Relaxed crystal structures

Bi3GaO6 (Cmc21), relaxed in HSE06:
{"group": "Cmc2_1", "cell": {"a": 9.613, "b": 12.156, "c": 5.402}, "sites": [["Bi", "4a", 0, 0.1026, 0], ["Bi", "8b", 0.1907, 0.3789, -0.0366], ["Ga", "4a", 0, 0.2985, 0.5286], ["O", "4a", 0, 0.2693, 0.1987], ["O", "4a", 0, 0.4302, 0.7048], ["O", "8b", 0.1503, 0.0427, 0.2513], ["O", "8b", 0.1631, 0.248, 0.6845]]}

Sr3Ga2O6 (I4/mmm), relaxed in HSEsol:
{"group": "I4/mmm", "cell": {"a": 3.812, "c": 19.967}, "sites": [["Sr", "2a", 0, 0, 0], ["Sr", "4e", 0, 0, 0.1816], ["Ga", "4e", 0, 0, 0.3961], ["O", "4e", 0, 0, 0.3034], ["O", "8g", 0, 0.5, 0.0843]]}

Sr3Ga2O6 (R-3), relaxed in HSEsol:
{"group": "R-3", "cell": {"a": 11.34, "c": 14.025}, "sites": [["Sr", "3a", 0, 0, 0], ["Sr", "6c", 0, 0, 0.2423], ["Sr", "9e", 0.5, 0, 0], ["Sr", "9d", 0.5, 0, 0.5], ["Ga", "18f", 0.1655, 0.8557, 0.5653], ["O", "18f", 0.2799, 0.0276, 0.5171], ["O", "18f", 0.0995, 0.878, 0.6773], ["O", "18f", 0.2753, 0.7853, 0.5445]]}
